Relaxed structures: Pb3Zr on amorphous Al2O3

The learned potential PET-MAD made the oxide and the electrode by melting and quenching. DFT then relaxed the atoms toward forces of 0.1 eV/Å.

A periodic stack of oxide and electrode (Al58O87Pb32Zr10), relaxed in r2SCAN:
187
Lattice="10.5 0 0 0 10.5 0 0 0 28.45" pbc="T T T"
O 9.172 2.351 0.164
O 1.079 6.674 0.318
Al 1.863 3 0.444
O 6.702 6.661 0.395
O 9.104 8.288 0.392
O 4.667 10.18 0.406
O 9.317 5.759 0.494
Al 8.72 10.105 0.519
O 3.658 2.518 0.648
Al 4.992 1.313 0.708
O 0.447 3.94 1.099
Al 5.39 5.73 1.099
O 2.089 9.437 1.071
Al 7.714 7.728 1.309
O 1.245 1.469 1.429
O 3.784 6.358 1.426
O 7.242 9.356 1.55
Al 0.235 5.608 1.678
Al 9.475 2.301 1.924
O 8.864 0.603 2.02
O 6.12 1.406 2.062
O 8.129 3.428 2.472
O 6.075 4.979 2.49
Al 7.207 0.08 2.804
Al 2.3 9.484 2.792
O 1.427 6.194 2.89
O 7.676 6.991 2.91
Al 3.112 6.489 3.031
Al 7.968 5.139 3.079
Al 1.28 1.275 3.215
Al 6.727 2.602 3.214
O 9.706 5.499 3.28
O 2.983 0.501 3.43
O 10.494 2.489 3.395
O 0.7 10.023 3.485
O 3.055 8.14 3.696
O 3.647 5.163 4.033
O 6.364 9.431 4.083
O 7.486 1.29 4.182
O 5.392 3.136 4.227
Al 5.47 4.935 4.175
Al 6.907 7.739 4.301
Al 0.433 6.135 4.384
O 7.328 4.729 4.704
O 5.567 6.665 4.756
Al 0.327 3.059 5.036
O 1.68 1.933 5.066
Al 0.391 9.477 5.138
Al 2.92 0.731 5.216
O 0.755 7.699 5.18
O 1.114 4.696 5.289
Al 2.75 8.189 5.537
Al 5.64 10.034 5.639
Al 2.902 4.895 5.659
O 7.93 7.81 5.71
O 4.572 0.975 5.778
Al 8.117 1.317 5.837
O 2.046 9.798 5.817
Al 5.206 2.659 5.93
O 9.308 2.751 5.87
O 9.51 10.272 5.887
O 4.504 8.744 6.087
Al 8.024 4.012 6.2
O 3.181 6.587 6.242
O 4.032 3.839 6.398
Al 4.94 7.04 6.418
O 6.888 2.648 6.503
O 7.087 10.444 6.576
Al 8.358 9.213 6.746
O 8.637 5.282 7.133
Al 7.82 6.773 7.333
O 6.105 6.615 7.543
O 8.518 8.198 8.116
Pb 2.224 10.014 9.608
Pb 9.375 2.106 10.14
Pb 5.177 4.532 10.245
Pb 1.977 4.04 10.28
Pb 9.952 8.86 10.327
Pb 6.444 8.039 10.561
Pb 8.611 5.063 10.694
Pb 3.312 7.162 10.654
Pb 6.001 1.678 11.65
Pb 2.622 1.508 11.944
Pb 0.606 6.351 12.111
Pb 9.58 0.424 12.676
Zr 0.148 3.286 12.794
Zr 8.469 8.072 12.813
Zr 2.56 9.229 12.773
Pb 6.484 5.714 12.914
Zr 4.069 3.909 13.171
Pb 5.717 9.442 13.242
Pb 7.579 2.917 14.172
Pb 3.552 6.647 14.283
Zr 9.194 5.53 14.539
Zr 1.391 0.959 14.657
Zr 4.825 1.233 14.877
Pb 0.175 8.469 14.901
Pb 1.712 4.072 15.154
Zr 7.949 0.035 15.289
Pb 7.205 7.588 15.702
Zr 2.962 9.212 15.79
Pb 4.79 3.878 16.442
Zr 9.753 3.11 16.456
Pb 0.058 6.315 17.295
Pb 10.317 0.247 17.462
Pb 2.793 1.333 17.492
Pb 4.369 6.919 17.478
Pb 7.153 1.885 17.595
Pb 7.57 5.185 17.748
Pb 5.435 9.932 17.658
Pb 8.276 8.565 18.445
Pb 2.332 4.524 18.5
Pb 1.696 8.53 18.653
Pb 10.115 3.227 19.343
Pb 4.913 2.45 19.586
O 2.439 5.986 20.995
O 5.2 4.737 21.071
O 10.052 7.326 21.094
O 6.216 1.636 21.418
Al 1.015 6.663 21.726
O 7.881 3.888 21.76
Al 6.705 5.186 21.781
O 7.168 6.847 21.762
Al 3.821 5.436 21.854
O 7.689 9.213 22.013
Al 8.731 7.765 22.073
Al 6.915 0.243 22.216
Al 9.651 3.893 22.155
O 0.4 5.141 22.633
Al 6.058 8.092 22.622
Al 6.583 2.797 22.746
O 4.474 6.99 22.712
O 5.434 9.825 22.855
O 1.631 7.7 23.09
O 3.178 4.37 23.252
O 7.63 1.379 23.41
O 6.303 4.599 23.512
O 9.638 3.191 23.727
O 9.331 7.516 23.779
O 5.131 2.16 23.87
Al 1.499 4.717 23.978
Al 3.146 7.165 24.011
Al 4.716 0.335 24.073
O 6.681 7.599 24.196
O 3.058 0.841 24.445
Al 3.413 2.855 24.38
Al 8.712 2.074 24.608
Al 6.068 5.958 24.601
Al 0.458 7.551 24.596
O 1.708 3.191 24.847
O 1.726 6.22 24.937
O 3.532 8.703 24.981
O 4.467 6.323 25.245
Al 8.235 7.573 25.224
O 0.723 9.309 25.186
Al 2.347 9.993 25.378
O 5.617 0.348 25.611
O 9.983 1.284 25.572
O 8.295 9.36 25.723
Al 5.711 2.121 25.807
O 7.459 2.413 25.84
O 7.31 6.055 25.922
O 4.252 3.14 25.959
Al 0.573 2.683 26.096
Al 9.886 10.089 26.114
O 9.854 7.291 26.223
Al 4.53 7.779 26.198
O 10.25 4.076 26.64
Al 6.781 9.883 26.558
O 5.951 8.427 26.832
O 2.449 10.167 27.123
O 1.438 2.007 27.473
Al 6.895 5.493 27.499
O 3.443 7.613 27.593
O 5.745 2.224 27.743
Al 7.618 2.26 27.683
Al 4.205 3.55 27.687
O 7.599 0.394 27.768
O 7.712 4.061 27.889
Al 10.057 7.097 27.948
O 10.233 10.256 27.859
O 2.665 4.484 28.03
O 5.221 4.97 27.963
Al 9.5 4.088 28.178
Al 3.371 9.249 28.322
Al 1.295 0.401 28.38
Al 2.703 6.199 28.361

A periodic stack of oxide and electrode (Al58O87Pb32Zr10), relaxed in r2SCAN:
187
Lattice="10.5 0 0 0 10.5 0 0 0 28.206" pbc="T T T"
O 7.024 2.394 0.229
O 2.294 1.755 0.269
O 6.706 7.468 0.464
O 2.098 9.803 0.547
Al 2.078 7.909 0.644
Al 8.162 1.149 0.819
O 3.991 7.98 0.892
Al 0.214 9.915 0.885
O 5.022 3.594 1.048
Al 6.856 4.073 1.101
O 0.194 3.098 1.212
Al 1.308 4.58 1.232
O 2.166 6.275 1.419
O 0.485 8.236 1.6
Al 2.32 0.76 1.679
O 10.251 5.342 1.857
Al 7.081 7.178 2.2
O 6.597 5.502 2.264
O 0.756 0.404 2.406
O 8.563 0.6 2.392
O 7.885 3.482 2.403
Al 4.072 3.277 2.495
Al 9.608 3.773 2.462
O 2.554 4.176 2.63
Al 10.363 6.926 2.584
Al 4.376 8.183 2.598
O 3.581 1.526 2.761
O 8.663 7.358 2.983
O 6.077 8.436 2.996
Al 2.564 5.893 3.076
Al 9.896 0.955 3.443
O 4.027 6.712 3.547
O 3.525 9.419 3.536
O 10.041 2.713 3.836
Al 7.059 4.461 3.849
O 1.102 6.496 3.833
O 5.1 3.699 3.884
Al 4.111 0.526 4.11
O 8.849 5.096 4.283
O 5.842 0.435 4.551
Al 8.336 6.805 4.748
Al 6.303 9.201 4.66
O 6.656 6.1 4.8
O 9.778 0.085 4.988
O 7.532 3.208 5.142
Al 4.992 6.564 5.124
Al 9.444 3.68 5.259
O 7.768 8.555 5.277
Al 3.221 8.917 5.399
Al 4.244 3.755 5.482
O 4.94 8.326 5.511
Al 0.892 6.512 5.629
O 3.265 0.205 5.671
Al 6.593 1.807 5.694
O 2.676 2.949 5.707
O 9.82 7.347 5.665
O 0.446 4.757 5.885
O 2.088 7.782 5.907
Al 9.377 9.054 5.895
O 4.171 5.368 6.002
O 5.006 2.355 6.301
O 10.119 2.521 6.547
Al 9.367 0.923 6.631
O 7.644 0.977 6.725
Al 3.399 1.595 6.823
Al 1.237 3.371 6.752
O 9.678 9.866 7.401
O 2.053 2.104 7.911
Pb 2.065 5.603 8.667
Pb 4.925 0.363 9.102
Pb 6.634 6.278 9.386
Pb 8.013 9.678 9.398
Zr 2.269 2.709 9.867
Pb 4.128 8.018 9.99
Pb 5.273 3.443 10.081
Pb 0.919 8.057 10.646
Pb 9.904 1.659 10.907
Pb 0.079 4.709 11.168
Zr 3.083 5.439 11.462
Pb 8.4 7.421 11.696
Pb 3.442 0.64 11.812
Pb 6.888 1.172 11.995
Zr 7.541 4.274 12.009
Pb 5.606 6.72 12.747
Zr 2.981 8.309 13.137
Zr 4.648 3.214 13.235
Pb 0.494 10.364 13.193
Zr 1.594 2.917 13.397
Zr 0.252 6.847 13.653
Pb 8.123 9.297 14.335
Pb 2.876 5.5 14.414
Pb 9.266 4.285 14.45
Zr 3.217 0.508 14.772
Pb 6.259 4.745 15.428
Pb 5.132 8.698 15.63
Pb 1.749 8.53 16.022
Pb 5.958 1.416 16.115
Pb 0.657 1.786 16.209
Zr 3.448 3.143 16.191
Zr 0.777 5.132 16.45
Pb 9.307 7.522 16.556
Pb 8.727 0.158 17.249
Pb 8.632 3.406 17.532
Pb 3.448 6.089 17.734
Pb 6.462 6.878 17.769
Pb 3.286 0.493 17.941
Pb 5.531 3.586 18.54
Pb 1.841 3.49 18.839
Pb 1.367 7.919 19.028
Pb 9.569 5.829 19.173
Al 3.212 0.442 21.028
O 4.536 1.743 21.001
O 7.653 8.427 21.098
O 7.46 0.891 21.2
O 2.032 9.68 21.208
O 9.944 3.294 21.434
O 9.873 0.555 21.518
O 4.639 4.351 21.515
O 2.189 1.853 21.703
Al 8.839 1.986 21.713
Al 8.494 9.818 21.708
Al 5.809 0.855 21.826
O 4.661 9.949 21.772
Al 3.632 3.006 21.933
Al 0.639 10.006 22.131
Al 0.971 3.057 22.22
O 5.446 7.124 22.214
Al 7.289 7.141 22.154
O 2.191 4.303 22.54
O 7.225 5.292 22.491
O 9.975 8.724 22.457
Al 5.419 5.389 22.558
Al 4.577 8.546 22.795
O 8.275 2.53 23.369
O 5.993 1.374 23.482
O 8.129 10.094 23.469
Al 8.12 4.289 23.685
O 3.881 2.859 23.793
O 7.865 7.442 23.8
O 3.145 8.523 23.888
O 1.005 10.421 23.875
O 0.611 2.687 23.985
Al 3.144 4.437 24.01
Al 9.164 8.669 24.061
O 4.692 5.347 24.235
O 5.516 8.915 24.276
Al 7.633 1.064 24.352
O 9.535 4.898 24.569
Al 1.653 8.993 24.691
Al 0.365 1.21 24.901
Al 4.995 1.931 24.871
O 0.167 8.101 25
Al 0.448 4.039 25.095
Al 6.824 8.094 25.076
O 7.213 4.4 25.252
O 2.013 4.909 25.297
Al 4.104 9.399 25.309
O 9.227 0.826 25.448
O 3.929 0.667 25.494
O 6.517 1.082 25.805
Al 5.559 5.033 25.815
O 8.202 8.892 25.815
O 6.415 6.741 26.199
O 2.5 9.389 26.192
O 1.315 1.443 26.338
O 5 3.322 26.28
Al 8.703 4.604 26.323
O 10.1 3.51 26.605
Al 10.488 7.597 26.681
O 5.202 8.97 26.753
Al 2.507 5.543 26.936
O 9.248 6.36 26.863
Al 8.939 10.223 26.854
Al 2.784 0.588 27.043
O 4.242 5.988 27.004
Al 6.002 0.03 27.131
O 1.581 7.06 27.272
Al 7.645 6.608 27.488
O 10.115 9.062 27.566
Al 5.071 7.467 27.72
Al 0.687 2.459 27.794
O 1.841 4.229 27.827
O 7.519 4.878 27.826
O 4.666 0.887 27.925
Al 5.306 2.526 27.852
O 7.516 10.325 27.988
O 9.82 0.908 28.2

A periodic stack of oxide and electrode (Al58O87Pb32Zr10), relaxed in r2SCAN:
187
Lattice="10.5 0 0 0 10.5 0 0 0 28.3871" pbc="T T T"
O 8.766 8.603 0.197
O 1.067 0.761 0.347
O 6.527 0.196 0.444
O 6.174 7.586 0.534
O 8.733 2.042 0.578
Al 6.91 6.021 0.7
Al 9.881 7.357 0.845
Al 7.087 9.032 0.842
Al 10.252 1.503 1.229
Al 2.57 1.506 1.362
O 5.437 5.135 1.431
Al 3.866 6.107 1.351
Al 2.439 8.832 1.551
O 8.451 6.509 1.666
Al 7.55 1.056 1.828
O 0.91 7.806 1.801
O 3.569 2.863 2.051
O 6.47 2.323 2.317
O 3.67 7.709 2.294
O 2.764 10.439 2.299
O 1.047 2.156 2.387
Al 5.248 3.51 2.367
O 2.584 5.314 2.366
O 7.333 9.723 2.514
O 9.331 0.866 2.639
Al 1.475 6.529 3.038
Al 8.682 6.127 3.326
O 10.425 5.779 3.383
Al 2.83 3.701 3.475
Al 0.092 1.386 3.75
O 4.564 4.249 3.884
Al 2.776 0.296 4.046
O 8.235 4.558 3.973
Al 4.018 7.835 4.143
Al 7.279 9.023 4.117
O 8.492 7.617 4.276
O 5.88 7.959 4.331
O 2.142 7.431 4.394
O 1.057 0.097 4.547
O 3.109 1.976 4.452
Al 10.313 4.461 4.591
O 1.636 4.364 4.699
O 3.8 9.552 4.733
O 10.144 2.685 4.791
Al 4.767 4.883 5.501
O 4.271 6.598 5.526
O 7.325 10.204 5.515
O 5.831 2.381 5.643
Al 7.833 4.362 5.704
Al 4.136 2.179 5.924
O 6.402 5.369 6.025
O 9.365 5.421 5.961
Al 5.924 7.218 6.024
Al 9.054 7.201 5.952
Al 1.68 7.424 6.141
O 10.494 8.165 6.117
Al 0.64 9.851 6.174
Al 7.098 1.405 6.269
O 3.675 3.845 6.443
O 8.272 2.781 6.491
Al 1.955 4.36 6.527
Al 10.032 2.289 6.589
Al 3.849 9.667 6.559
O 7.567 7.747 6.729
O 10.106 0.57 6.775
O 2.189 9.047 6.754
O 3.792 0.829 6.923
O 1.776 5.988 7.003
O 5.282 8.708 6.986
O 0.832 3.23 7.17
Al 6.95 9.373 7.245
O 6.911 0.563 7.843
Pb 2.597 1.939 9.343
Pb 10.27 0.535 9.826
Pb 5.795 3.879 9.844
Zr 7.17 0.754 9.919
Pb 2.641 5.131 9.955
Pb 8.776 3.609 10.293
Pb 7.511 8.261 10.33
Pb 10.164 6.496 10.519
Pb 1.557 8.809 10.884
Pb 4.381 7.62 11.387
Pb 4.477 0.704 11.551
Pb 0.981 3.068 11.792
Pb 4.187 4.038 12.409
Zr 6.807 6.024 12.355
Pb 9.148 0.533 12.676
Zr 6.938 2.635 12.755
Zr 6.542 9.552 12.944
Zr 9.495 8.006 13.239
Zr 1.787 0.54 13.287
Pb 9.323 4.794 13.357
Pb 1.899 7.338 13.739
Zr 4.643 1.583 14.584
Zr 4.569 6.165 14.614
Pb 2.164 3.807 15.064
Pb 4.272 9.206 15.201
Zr 9.845 2.542 15.323
Pb 7.213 7.545 15.255
Pb 6.706 4.164 15.352
Pb 7.378 0.651 15.533
Pb 10.365 9.839 15.551
Pb 10.189 6.37 16.062
Pb 2.294 0.92 16.54
Pb 2.846 6.91 17.078
Pb 4.236 3.745 17.411
Pb 5.457 0.82 18.016
Pb 7.921 3.465 17.994
Zr 9.278 0.842 18.122
Pb 0.848 3.465 18.075
Pb 7.713 8.829 18.524
Pb 0.656 8.896 18.523
Pb 6.547 6.062 19.115
Pb 9.809 6.118 19.066
O 9.337 1.176 20.284
Al 8.702 10.043 20.958
Al 8.347 2.234 21.304
O 10.392 9.436 21.434
O 2.792 9.789 21.473
O 7.114 3.502 21.572
O 6.991 6.097 21.675
O 3.42 6.666 21.662
O 4.941 1.454 21.768
O 5.437 8.874 21.847
O 7.534 0.68 21.864
O 1.544 1.785 21.859
Al 3.643 8.365 22.002
Al 1.269 10.418 21.953
O 9.492 3.427 22.052
O 3.825 3.673 22.068
O 9.775 6.218 22.057
Al 3.283 1.912 22.232
Al 5.558 3.105 22.216
Al 8.334 5.02 22.176
O 8.227 8.617 22.213
Al 5.923 0.058 22.317
Al 6.728 7.692 22.281
Al 9.884 7.966 22.339
Al 3.084 5.256 22.602
Al 0.606 3.132 22.688
O 1.362 4.756 22.982
O 1.085 10.194 23.685
Al 10.486 5.836 23.799
O 0.402 7.618 23.808
O 3.34 8.229 23.782
O 3.259 1.473 23.951
O 5.685 2.978 23.98
O 8.557 5.378 23.983
O 6.29 7.428 24.018
O 5.682 0.066 24.055
O 4.006 5.492 24.181
O 0.603 2.508 24.336
Al 4.559 7.177 24.585
Al 1.73 8.64 24.638
Al 1.725 0.962 24.758
Al 4.837 1.551 24.847
Al 7.396 6.321 24.974
Al 5.049 4.278 25.057
O 0.303 5.265 25.551
Al 5.879 9.624 25.6
O 6.135 5.414 25.715
O 2.312 9.984 25.764
O 4.158 3.024 25.901
Al 0.525 3.366 25.935
O 2.137 7.308 25.994
O 4.761 8.212 26.068
O 8.592 6.927 26.172
O 7.461 9.4 26.152
O 5.115 0.552 26.336
O 1.522 1.765 26.409
Al 8.877 8.678 26.746
O 10.457 9.374 26.684
O 9.45 3.57 26.762
Al 9.345 5.435 26.892
Al 2.919 2.698 27.048
Al 1.597 5.91 26.994
O 1.876 4.129 27.094
Al 3.347 7.983 27.115
Al 1.362 10.236 27.255
O 6.43 2.69 27.564
Al 8.026 3.206 27.814
Al 5.489 1.298 27.874
O 7.923 4.999 28.049
O 0.066 6.254 27.99
O 3.169 6.469 28.133
O 2.586 9.143 28.222
O 3.665 1.651 28.276

A periodic stack of oxide and electrode (Al58O87Pb32Zr10), relaxed in r2SCAN:
187
Lattice="10.5 0 0 0 10.5 0 0 0 27.8961" pbc="T T T"
O 7.941 3.216 0.122
O 8.889 5.83 0.106
O 8.187 0.456 0.236
Al 4.847 5.214 0.451
Al 7.631 7.059 0.649
O 5.28 3.439 0.676
O 5.869 6.569 0.76
O 3.129 5.355 0.944
O 4.526 0.794 1.111
O 3.716 8.543 1.087
Al 2.076 7.636 1.216
O 0.626 6.413 1.303
Al 2.907 10.217 1.272
Al 0.751 2.136 1.352
Al 6.872 3.269 1.565
O 7.03 8.589 1.581
Al 8.502 0.705 1.908
O 1.553 3.555 1.886
Al 5.297 8.104 1.876
O 2.111 1.166 2.001
O 1.441 9.183 1.974
O 6.977 1.593 2.371
O 9.822 1.839 2.377
O 8.337 6.704 2.36
Al 2.103 5.163 2.485
O 9.218 9.779 2.583
Al 5.367 0.834 2.664
O 6.742 4.495 2.749
Al 10.037 6.306 2.72
O 2.548 6.895 2.853
Al 8.195 8.417 2.95
O 5.259 9.627 3.045
Al 2.715 2.551 3.095
O 5.214 7.076 3.426
O 3.293 4.234 3.515
Al 0.446 9.249 3.483
O 4.296 1.805 3.678
O 0.553 5.225 3.668
Al 6.47 5.825 3.835
O 9.918 7.762 3.831
Al 10.327 1.714 4.069
O 1.474 2.248 4.349
Al 3.317 7.398 4.352
O 10.49 0.048 4.635
O 7.479 8.465 4.605
Al 5.824 9.192 4.68
O 1.822 8.617 4.834
O 8.988 2.325 5.029
Al 3.903 4.608 5.138
O 7.889 5.896 5.084
O 6.038 0.411 5.185
O 5.566 5.138 5.292
Al 1.028 5.281 5.379
O 2.754 5.968 5.412
Al 8.948 7.379 5.425
O 4.308 8.578 5.409
Al 4.69 1.762 5.477
Al 7.439 1.459 5.705
O 6.276 2.76 5.827
O 3.552 3.141 6.024
Al 7.106 4.395 5.98
O 3.206 0.754 6.061
Al 1.95 2.227 6.098
O 0.035 6.513 6.103
Al 2.966 9.53 6.115
O 0.835 3.809 6.308
Al 9.887 0.028 6.366
Al 0.866 8.031 6.414
O 9.746 8.761 6.436
Al 9.777 2.94 6.65
O 8.348 0.601 6.85
O 0.416 1.456 6.843
O 8.405 3.929 7.041
O 2.028 8.822 7.382
Pb 6.165 0.318 8.948
Pb 9.253 5.087 9.547
Pb 7.585 8.003 9.579
Pb 4.346 8.276 9.818
Pb 8.923 1.594 10.238
Pb 5.761 5.232 10.229
Pb 4.137 2.38 10.824
Pb 1.079 3.355 11.47
Pb 1.861 0.22 11.56
Pb 9.452 9.171 11.774
Pb 6.277 0.651 12.078
Pb 0.363 6.308 12.083
Pb 8.07 3.964 12.183
Pb 6.393 7.425 12.548
Pb 3.157 7.796 12.57
Pb 4.277 4.757 13.071
Zr 9.791 1.277 13.242
Zr 1.074 9.111 14.262
Zr 7.487 9.674 14.395
Pb 1.983 2.553 14.478
Zr 9.837 4.056 14.689
Pb 7.047 2.3 14.828
Zr 6.971 5.347 14.935
Pb 9.337 7.2 14.884
Pb 4.441 10.037 14.859
Zr 1.704 6.001 14.973
Zr 4.441 6.978 15.445
Zr 4.293 3.911 15.964
Pb 9.669 0.343 16.216
Zr 2.214 0.457 16.615
Pb 6.997 7.893 16.954
Pb 1.054 3.896 17.285
Pb 1.073 8.234 17.403
Pb 5.528 1.572 17.613
Pb 8.499 3.062 17.661
Pb 6.203 5.116 18.022
Zr 9.382 5.969 18.061
Pb 4.197 8.952 18.075
Pb 3.213 5.899 18.43
Pb 8.722 9.471 18.815
Pb 2.862 2.204 18.974
O 9.61 6.015 20.13
Pb 6.041 10.381 20.132
O 0.114 0.623 20.831
Al 10.388 7.288 21.186
Al 9.142 4.752 21.305
O 1.345 8.337 21.311
O 3.019 0.26 21.445
O 7.917 1.864 21.413
Al 1.354 10.119 21.419
O 10.293 3.434 21.606
O 7.444 4.52 21.633
Al 9.61 1.715 21.669
Al 3.622 1.894 21.817
O 5.043 3.043 21.84
O 9.133 8.276 21.826
O 1.034 5.998 21.96
Al 6.775 2.938 22.112
O 6.384 7.375 22.205
O 2.672 3.365 22.351
Al 1.188 4.255 22.393
Al 2.229 7.26 22.586
O 3.563 5.976 22.787
O 3.66 8.401 22.808
Al 7.717 8.486 22.793
Al 4.216 4.318 22.861
O 9.161 5.699 22.86
Al 7.335 5.928 22.879
Al 4.897 7.159 23.2
O 1.441 10.281 23.233
Al 3.246 10.046 23.318
O 7.205 9.976 23.417
O 4.101 1.096 23.489
O 9.549 1.244 23.459
O 5.849 5.17 23.488
O 6.7 2.259 23.861
Al 7.871 0.908 24.039
O 0.761 4.554 24.078
Al 10.368 6.148 24.137
O 7.832 7.306 24.183
O 1.179 7.459 24.209
Al 0.443 0.646 24.34
Al 5.045 2.09 24.57
O 4.348 3.692 24.574
O 5.217 7.036 24.997
O 3.176 9.438 25.114
O 1.139 2.057 25.225
Al 5.239 5.178 25.256
Al 0.392 3.67 25.523
Al 1.6 8.597 25.618
Al 6.902 7.242 25.652
O 8.123 0.675 25.793
O 9.738 5.928 25.755
O 0.645 10.134 25.787
O 9.222 3.28 25.941
O 6.871 5.396 26.102
O 4.825 1.389 26.195
Al 4.226 10.124 26.353
O 5.774 9.467 26.617
Al 1.504 1.1 26.709
Al 8.386 4.68 26.735
O 4.187 5.018 26.703
O 1.041 4.654 26.905
Al 7.432 9.862 26.928
O 7.823 8.067 26.971
Al 8.798 1.858 27.064
O 1.393 7.608 27.15
Al 0.12 6.23 27.347
O 2.736 2.601 27.421
Al 2.658 4.368 27.408
O 2.738 10.489 27.392
O 0.104 1.671 27.69
Al 4.384 2.072 27.789

A periodic stack of oxide and electrode (Al58O87Pb32Zr10), relaxed in r2SCAN:
187
Lattice="10.5 0 0 0 10.5 0 0 0 27.4333" pbc="T T T"
O 7.513 8.371 0.001
Al 9.855 3.295 0.358
O 1.866 5.904 0.49
O 6.883 5.647 0.619
Al 0.217 6.313 0.642
O 1.143 3.174 1.022
O 9.045 1.851 1.146
O 4.08 4.564 1.144
O 4.266 1.664 1.15
O 6.504 3.183 1.322
O 9.799 4.898 1.278
O 2.436 9.523 1.326
O 6.639 0.163 1.383
Al 9.905 0.307 1.538
Al 4.852 10.349 1.451
Al 7.367 1.71 1.707
Al 7.224 8.959 1.708
Al 4.84 3.144 1.948
Al 2.779 5.503 1.905
O 0.217 7.66 1.85
O 5.441 8.585 1.923
O 0.823 0.986 2.248
O 8.904 9.568 2.349
Al 6.922 5.847 2.388
Al 1.769 8.297 2.398
O 7.746 7.41 2.584
O 3.039 7.127 2.654
Al 1.299 2.828 2.761
Al 2.365 0.304 2.864
Al 9.521 4.668 3.023
O 4.14 0.001 3.136
Al 9.377 7.861 3.126
O 7.803 4.557 3.231
Al 4.678 7.611 3.208
O 2.085 4.591 3.272
O 5.436 6.017 3.316
O 7.418 1.811 3.426
O 10.287 3.219 3.644
O 5.261 3.379 3.643
O 2.511 1.922 3.673
O 9.847 6.168 3.744
O 1.52 9.434 3.762
Al 7.056 3.363 4.347
O 4.714 8.503 4.731
Al 4.82 4.737 4.759
Al 4.825 10.28 4.786
O 9.64 0.542 4.884
Al 7.878 0.909 4.873
O 9.797 8.277 4.854
Al 2.289 5.107 5.08
Al 0.297 9.691 5.118
Al 10.044 2.297 5.201
O 6.433 0.127 5.274
O 3.75 6.132 5.271
Al 2.685 2.155 5.426
O 8.309 2.587 5.538
O 3.397 3.755 5.541
Al 9.982 6.559 5.469
O 6.359 4.486 5.601
O 3.546 0.595 5.864
O 0.982 5.823 5.894
O 1.056 2.393 5.989
Al 4.502 7.489 6.207
O 8.732 5.981 6.48
O 1.097 9.806 6.608
Al 7.073 5.664 6.721
O 5.947 6.91 6.897
Al 2.73 9.935 7.022
O 3.652 8.533 7.286
Pb 0.216 4.666 8.384
Pb 6.662 4.363 9.3
Pb 8.12 8.814 9.594
Pb 3.248 0.566 9.824
Pb 6.625 1.273 10.033
Pb 4.756 8.18 10.062
Pb 1.576 6.79 10.455
Pb 9.633 2.404 10.585
Pb 8.774 5.978 10.644
Pb 2.116 3.477 10.656
Pb 0.448 10.1 10.682
Pb 4.751 5.425 11.384
Pb 4.535 2.103 12.221
Zr 7.399 3.527 12.38
Pb 6.985 9.096 12.389
Zr 10.095 7.979 12.715
Zr 10.495 4.614 12.798
Pb 3.641 9.43 13.064
Zr 1.763 1.208 13.164
Pb 9.284 0.706 13.569
Pb 2.343 6.44 13.687
Pb 7.969 5.962 14.014
Zr 5.249 7.118 14.158
Zr 6.371 0.949 14.599
Pb 5.423 3.952 14.761
Zr 8.745 3.129 15.236
Pb 1.437 3.611 15.199
Zr 8.227 8.799 15.166
Pb 1.043 9.315 15.183
Zr 10.336 6.458 15.609
Pb 3.797 1.254 16.284
Pb 5.54 9.183 16.723
Pb 4.279 5.897 16.893
Pb 8.084 0.698 17.345
Pb 7.372 6.681 17.336
Pb 0.652 1.621 17.433
Pb 6.091 3.006 17.655
Pb 9.991 8.757 17.934
Pb 9.139 4.266 18.03
Pb 2.739 8.736 18.049
Pb 1.305 5.876 18.104
Zr 3.021 3.473 18.298
O 2.692 3.387 20.305
O 3.511 8.576 20.62
Al 8.354 4.255 20.747
O 6.758 4.871 20.765
O 6.607 10.018 20.896
Al 2.259 5.129 20.957
O 9.13 8.007 20.989
O 8.186 2.45 21.082
O 0.158 3.285 21.238
Al 1.634 2.352 21.255
O 1.355 6.725 21.269
O 6.028 7.609 21.291
Al 5.019 9.141 21.272
Al 7.576 8.552 21.411
O 0.605 0.865 21.48
O 3.885 5.57 21.537
Al 5.631 5.877 21.524
Al 7.062 1.134 21.618
O 9.382 5.318 21.907
Al 10.159 6.944 21.873
Al 9.637 1.818 21.958
Al 2.622 7.846 21.954
O 5.687 1.769 22.359
O 8.515 0.465 22.554
O 2.67 1.651 22.565
O 1.78 4.58 22.703
Al 1.564 0.274 22.844
O 1.601 9.037 22.772
O 4.477 9.789 22.772
Al 0.013 4.257 22.879
O 7.574 8.504 23.205
Al 4.262 2.015 23.263
O 6.042 5.814 23.337
O 9.994 2.66 23.492
Al 3.26 5.228 23.487
O 3.225 7.074 23.453
O 4.391 3.761 23.646
O 10.394 7.25 23.706
Al 6.538 7.363 24.039
Al 8.308 9.977 24.011
O 7.362 3.147 24.341
Al 5.988 4.265 24.256
O 0.753 0.109 24.408
Al 0.789 8.737 24.373
Al 5.086 9.987 24.359
O 9.82 4.836 24.562
O 6.747 10.498 24.679
O 4.332 1.069 24.818
O 5.208 8.25 24.825
Al 9.197 3.189 25.02
Al 9.386 6.456 25.006
O 9.42 9.063 25.073
Al 7.133 1.607 25.238
O 8.852 1.219 25.338
O 3.139 5.536 25.272
Al 3.624 7.309 25.269
O 7.578 6.739 25.354
O 2.235 8.553 25.689
Al 0.032 0.771 25.913
O 5.697 4.593 25.985
O 0.205 2.649 26.22
O 3.405 3.092 26.49
Al 4.481 1.581 26.643
O 6.183 2.102 26.57
O 9.942 7.047 26.65
O 1.781 0.793 26.704
O 8.502 3.71 26.675
Al 4.018 4.931 26.7
O 4.657 6.792 26.786
Al 9.127 8.67 26.765
Al 6.462 6.928 26.892
Al 1.848 2.535 26.985
Al 2.625 9.774 27.001
O 4.337 10.242 27.067
Al 6.832 3.938 27.192
O 10.028 10.104 27.324
